Relaxed structures from a DFT study of Cu at the Σ3 (112)[1-10] symmetric tilt grain boundary in fcc Rh

They can include metastable forms and reference structures, such as a clean host or a free molecule. Learned potentials proposed many of the starting structures, and made any amorphous part.

A slab (1 Cu and 127 Rh atoms), relaxed in r2SCAN with the first 24 atoms held:
128
Lattice="5.3749 6.5829 0 -5.3749 6.5829 0 0 0 36.99" pbc="T T F"
Rh -4.706 7.118 16.522
Rh -2.018 7.118 16.522
Rh 0.669 7.118 16.522
Rh 3.356 7.118 16.522
Rh -0.675 2.756 17.149
Rh 2.013 2.756 17.149
Rh -0.675 9.339 17.149
Rh 2.013 9.339 17.149
Rh -2.019 4.884 17.958
Rh 0.669 4.884 17.958
Rh 3.357 4.884 17.958
Rh 0.669 11.467 17.958
Rh 0.669 1.593 19.028
Rh -2.018 8.175 19.028
Rh 0.669 8.175 19.028
Rh 3.356 8.175 19.028
Rh -3.362 6.047 19.837
Rh -0.675 6.047 19.837
Rh 2.013 6.048 19.837
Rh 4.7 6.047 19.837
Rh -2.019 3.826 20.464
Rh 0.669 3.826 20.464
Rh -2.018 10.409 20.464
Rh 0.669 10.409 20.464
Rh -3.362 5.005 6.496
Rh -0.675 5.005 6.496
Rh 2.013 5.005 6.496
Rh -0.675 11.587 6.496
Rh -4.707 7.146 7.215
Rh -2.02 7.146 7.215
Rh 0.668 7.146 7.215
Rh 3.355 7.146 7.215
Rh -0.675 2.737 7.86
Rh 2.012 2.737 7.86
Rh -0.675 9.32 7.86
Rh 2.012 9.32 7.86
Rh -2.019 4.942 8.713
Rh 0.669 4.941 8.713
Rh 3.356 4.941 8.713
Rh 0.669 11.524 8.713
Rh -3.363 7.164 9.508
Rh -0.676 7.164 9.508
Rh 2.012 7.164 9.508
Rh 4.699 7.164 9.508
Rh -2.018 2.763 10.219
Rh 0.669 2.763 10.219
Rh -2.018 9.345 10.219
Rh 0.669 9.345 10.219
Rh -3.361 4.943 11.011
Rh -0.674 4.943 11.011
Rh 2.013 4.944 11.011
Rh -0.674 11.526 11.011
Rh -4.706 7.135 11.807
Rh -2.018 7.136 11.807
Rh 0.669 7.136 11.807
Rh 3.357 7.135 11.807
Rh -0.674 2.758 12.542
Rh 2.013 2.758 12.542
Rh -0.674 9.341 12.542
Rh 2.014 9.341 12.542
Rh -2.018 4.954 13.348
Rh 0.669 4.954 13.348
Rh 3.357 4.954 13.348
Rh 0.669 11.537 13.348
Rh -3.362 7.141 14.148
Rh -0.675 7.141 14.148
Rh 2.013 7.141 14.148
Rh 4.7 7.141 14.149
Rh -2.018 2.742 14.848
Rh 0.669 2.743 14.848
Rh -2.018 9.325 14.848
Rh 0.669 9.325 14.848
Rh -3.362 4.951 15.678
Rh -0.675 4.951 15.678
Rh 2.013 4.951 15.678
Rh -0.675 11.534 15.678
Rh -0.675 1.659 21.31
Rh -3.363 8.241 21.308
Rh -0.675 8.241 21.308
Rh 2.014 8.241 21.308
Rh -4.707 6.034 22.138
Rh -2.018 6.032 22.137
Rh 0.668 6.032 22.136
Rh 3.357 6.034 22.138
Rh -0.675 3.846 22.838
Rh 2.013 3.847 22.837
Rh -0.675 10.429 22.836
Rh 2.012 10.43 22.837
Rh 0.672 1.659 23.645
Rh -2.017 8.243 23.638
Rh 0.666 8.243 23.637
Rh 3.352 8.242 23.645
Rh -3.362 6.044 24.442
Rh -0.675 6.048 24.445
Rh 2.013 6.044 24.442
Rh 4.7 6.047 24.444
Rh -2.02 3.842 25.176
Rh 0.67 3.842 25.177
Rh -2.018 10.423 25.179
Rh 0.668 10.422 25.179
Rh -0.675 1.657 25.984
Rh -3.365 8.231 25.968
Rh -0.675 8.234 25.977
Rh 2.016 8.231 25.968
Rh -4.708 6.052 26.764
Rh -2.018 6.05 26.765
Rh 0.667 6.05 26.766
Rh 3.358 6.052 26.764
Rh -0.676 3.869 27.477
Rh 2.017 3.868 27.479
Rh -0.676 10.445 27.489
Rh 2.006 10.451 27.478
Rh 0.678 1.652 28.272
Rh -2.016 8.219 28.274
Rh 0.665 8.22 28.273
Rh 3.345 8.235 28.273
Rh -3.361 6.035 29.112
Rh -0.676 6.025 29.111
Rh 2.009 6.034 29.112
Rh 4.698 6.019 29.131
Rh -2.029 3.857 29.772
Rh 0.676 3.856 29.772
Rh -2.024 10.438 29.766
Rh 0.672 10.439 29.766
Rh -0.676 1.722 30.483
Rh -3.391 8.289 30.487
Cu -0.676 8.307 30.455
Rh 2.039 8.289 30.488

A slab (1 Cu and 128 Rh atoms), relaxed in r2SCAN with the first 24 atoms held:
129
Lattice="5.3749 6.5829 0 -5.3749 6.5829 0 0 0 36.99" pbc="T T F"
Rh -4.706 7.118 16.522
Rh -2.018 7.118 16.522
Rh 0.669 7.118 16.522
Rh 3.356 7.118 16.522
Rh -0.675 2.756 17.149
Rh 2.013 2.756 17.149
Rh -0.675 9.339 17.149
Rh 2.013 9.339 17.149
Rh -2.019 4.884 17.958
Rh 0.669 4.884 17.958
Rh 3.357 4.884 17.958
Rh 0.669 11.467 17.958
Rh 0.669 1.593 19.028
Rh -2.018 8.175 19.028
Rh 0.669 8.175 19.028
Rh 3.356 8.175 19.028
Rh -3.362 6.047 19.837
Rh -0.675 6.047 19.837
Rh 2.013 6.048 19.837
Rh 4.7 6.047 19.837
Rh -2.019 3.826 20.464
Rh 0.669 3.826 20.464
Rh -2.018 10.409 20.464
Rh 0.669 10.409 20.464
Cu -2.019 9.446 5.822
Rh -3.361 5.001 6.488
Rh -0.677 5.001 6.488
Rh 2.014 4.987 6.477
Rh -0.677 11.57 6.477
Rh -4.712 7.135 7.199
Rh 0.67 7.135 7.199
Rh 3.354 7.137 7.201
Rh -2.021 7.152 7.168
Rh -0.688 2.735 7.863
Rh 1.973 2.735 7.897
Rh -0.638 9.318 7.897
Rh 2.024 9.318 7.862
Rh -2.019 4.943 8.712
Rh 0.662 4.942 8.71
Rh 3.355 4.942 8.711
Rh 0.674 11.525 8.71
Rh -3.362 7.161 9.497
Rh -0.677 7.161 9.498
Rh 2.01 7.158 9.498
Rh 4.7 7.158 9.498
Rh -2.019 2.753 10.226
Rh 0.668 2.76 10.218
Rh -2.019 9.342 10.23
Rh 0.67 9.343 10.218
Rh -3.361 4.938 11.014
Rh -0.676 4.938 11.014
Rh 2.013 4.941 11.008
Rh -0.675 11.524 11.008
Rh -4.707 7.134 11.803
Rh -2.019 7.133 11.802
Rh 0.67 7.134 11.803
Rh 3.356 7.134 11.804
Rh -0.679 2.755 12.55
Rh 2.009 2.757 12.544
Rh -0.671 9.34 12.544
Rh 2.017 9.338 12.55
Rh -2.019 4.952 13.343
Rh 0.668 4.952 13.346
Rh 3.356 4.952 13.345
Rh 0.67 11.535 13.346
Rh -3.362 7.139 14.146
Rh -0.675 7.139 14.146
Rh 2.011 7.14 14.145
Rh 4.701 7.14 14.145
Rh 0.671 2.742 14.85
Rh -2.018 9.324 14.848
Rh 0.667 9.325 14.85
Rh -2.019 2.741 14.856
Rh -3.362 4.951 15.678
Rh -0.675 4.951 15.679
Rh 2.013 4.951 15.677
Rh -0.675 11.534 15.677
Rh -0.675 1.659 21.308
Rh -3.362 8.242 21.308
Rh -0.674 8.242 21.308
Rh 2.013 8.242 21.308
Rh -4.706 6.033 22.138
Rh -2.018 6.033 22.138
Rh 0.669 6.033 22.138
Rh 3.356 6.033 22.138
Rh -0.675 3.848 22.838
Rh 2.013 3.848 22.838
Rh -0.675 10.431 22.838
Rh 2.012 10.431 22.838
Rh 0.669 1.661 23.639
Rh -2.019 8.244 23.638
Rh 0.669 8.244 23.639
Rh 3.356 8.244 23.639
Rh -3.362 6.048 24.444
Rh -0.675 6.048 24.444
Rh 2.013 6.048 24.444
Rh 4.7 6.048 24.444
Rh -2.019 3.842 25.179
Rh 0.668 3.842 25.179
Rh -2.019 10.425 25.179
Rh 0.669 10.425 25.179
Rh -0.675 1.65 25.976
Rh -3.362 8.233 25.975
Rh -0.675 8.233 25.976
Rh 2.013 8.233 25.976
Rh -4.706 6.051 26.767
Rh -2.019 6.051 26.767
Rh 0.668 6.051 26.767
Rh 3.356 6.051 26.767
Rh -0.676 3.87 27.478
Rh 2.011 3.87 27.478
Rh -0.676 10.453 27.478
Rh 2.011 10.453 27.478
Rh 0.668 1.647 28.274
Rh -2.019 8.23 28.274
Rh 0.668 8.23 28.274
Rh 3.356 8.23 28.274
Rh -3.363 6.026 29.127
Rh -0.676 6.026 29.127
Rh 2.011 6.026 29.127
Rh 4.699 6.026 29.127
Rh -2.021 3.852 29.772
Rh 0.667 3.852 29.772
Rh -2.021 10.435 29.772
Rh 0.667 10.435 29.772
Rh -0.675 1.71 30.491
Rh -3.363 8.293 30.491
Rh -0.676 8.293 30.491
Rh 2.012 8.293 30.491

A slab (1 Cu and 127 Rh atoms), relaxed in r2SCAN with the first 24 atoms held:
128
Lattice="5.3749 6.5829 0 -5.3749 6.5829 0 0 0 36.99" pbc="T T F"
Rh -4.706 7.118 16.522
Rh -2.018 7.118 16.522
Rh 0.669 7.118 16.522
Rh 3.356 7.118 16.522
Rh -0.675 2.756 17.149
Rh 2.013 2.756 17.149
Rh -0.675 9.339 17.149
Rh 2.013 9.339 17.149
Rh -2.019 4.884 17.958
Rh 0.669 4.884 17.958
Rh 3.357 4.884 17.958
Rh 0.669 11.467 17.958
Rh 0.669 1.593 19.028
Rh -2.018 8.175 19.028
Rh 0.669 8.175 19.028
Rh 3.356 8.175 19.028
Rh -3.362 6.047 19.837
Rh -0.675 6.047 19.837
Rh 2.013 6.048 19.837
Rh 4.7 6.047 19.837
Rh -2.019 3.826 20.464
Rh 0.669 3.826 20.464
Rh -2.018 10.409 20.464
Rh 0.669 10.409 20.464
Rh -3.362 5.007 6.5
Rh -0.675 5.007 6.5
Rh 2.013 5.007 6.5
Rh -0.675 11.59 6.5
Rh -4.707 7.149 7.219
Rh -2.02 7.149 7.219
Rh 0.667 7.149 7.219
Rh 3.355 7.149 7.219
Rh -0.675 2.74 7.863
Rh 2.012 2.74 7.863
Rh -0.675 9.322 7.863
Rh 2.012 9.322 7.863
Rh -2.019 4.944 8.716
Rh 0.669 4.944 8.716
Rh 3.356 4.944 8.716
Rh 0.669 11.526 8.717
Rh -3.363 7.166 9.512
Rh -0.676 7.166 9.512
Rh 2.012 7.166 9.512
Rh 4.699 7.166 9.512
Rh -2.018 2.765 10.222
Rh 0.669 2.764 10.223
Rh -2.018 9.347 10.223
Rh 0.669 9.347 10.222
Rh -3.362 4.945 11.014
Rh -0.674 4.945 11.014
Rh 2.013 4.945 11.014
Rh -0.674 11.528 11.014
Rh -4.706 7.137 11.81
Rh -2.018 7.137 11.81
Rh 0.669 7.137 11.81
Rh 3.357 7.137 11.81
Rh -0.674 2.76 12.544
Rh 2.013 2.76 12.544
Rh -0.674 9.342 12.544
Rh 2.013 9.342 12.544
Rh -2.018 4.955 13.35
Rh 0.669 4.955 13.349
Rh 3.356 4.955 13.349
Rh 0.669 11.538 13.349
Rh -3.362 7.141 14.15
Rh -0.675 7.141 14.15
Rh 2.013 7.142 14.15
Rh 4.7 7.142 14.15
Rh -2.018 2.743 14.85
Rh 0.669 2.743 14.85
Rh -2.018 9.326 14.85
Rh 0.669 9.326 14.849
Rh -3.362 4.951 15.679
Rh -0.674 4.951 15.679
Rh 2.013 4.951 15.679
Rh -0.675 11.534 15.679
Rh -0.676 1.66 21.307
Rh -3.362 8.241 21.306
Rh -0.676 8.241 21.306
Rh 2.013 8.243 21.308
Rh -4.706 6.031 22.133
Rh -2.019 6.029 22.135
Rh 0.669 6.03 22.133
Rh 3.356 6.029 22.136
Rh -0.673 3.847 22.845
Rh 2.013 3.844 22.835
Rh -0.676 10.427 22.835
Rh 2.01 10.429 22.845
Rh 0.667 1.656 23.632
Rh -2.019 8.242 23.638
Rh 0.669 8.239 23.632
Rh 3.356 8.24 23.639
Rh -3.362 6.047 24.439
Rh -0.675 6.047 24.439
Rh 2.012 6.044 24.441
Rh 4.7 6.044 24.44
Rh -2.019 3.846 25.188
Rh 0.665 3.84 25.17
Rh -2.019 10.424 25.182
Rh 0.671 10.423 25.17
Rh -0.675 1.649 25.97
Rh -3.363 8.231 25.966
Rh -0.676 8.231 25.966
Rh 2.012 8.232 25.97
Rh -4.705 6.043 26.76
Rh -2.02 6.045 26.766
Rh 0.666 6.043 26.761
Rh 3.355 6.048 26.765
Rh -0.67 3.869 27.476
Rh 2.02 3.857 27.486
Rh -0.685 10.44 27.486
Rh 2.004 10.452 27.477
Rh 0.672 1.635 28.269
Rh -2.021 8.248 28.255
Rh 0.662 8.218 28.269
Rh 3.354 8.235 28.27
Rh -3.365 6.029 29.129
Rh -0.675 6.029 29.13
Rh 2.009 6.03 29.092
Rh 4.701 6.031 29.093
Rh 0.66 3.846 29.758
Rh -2.021 3.852 29.773
Rh 0.672 10.428 29.759
Cu -2.021 10.488 29.815
Rh -0.671 1.708 30.487
Rh -3.321 8.325 30.468
Rh -0.72 8.326 30.468
Rh 2.006 8.292 30.488
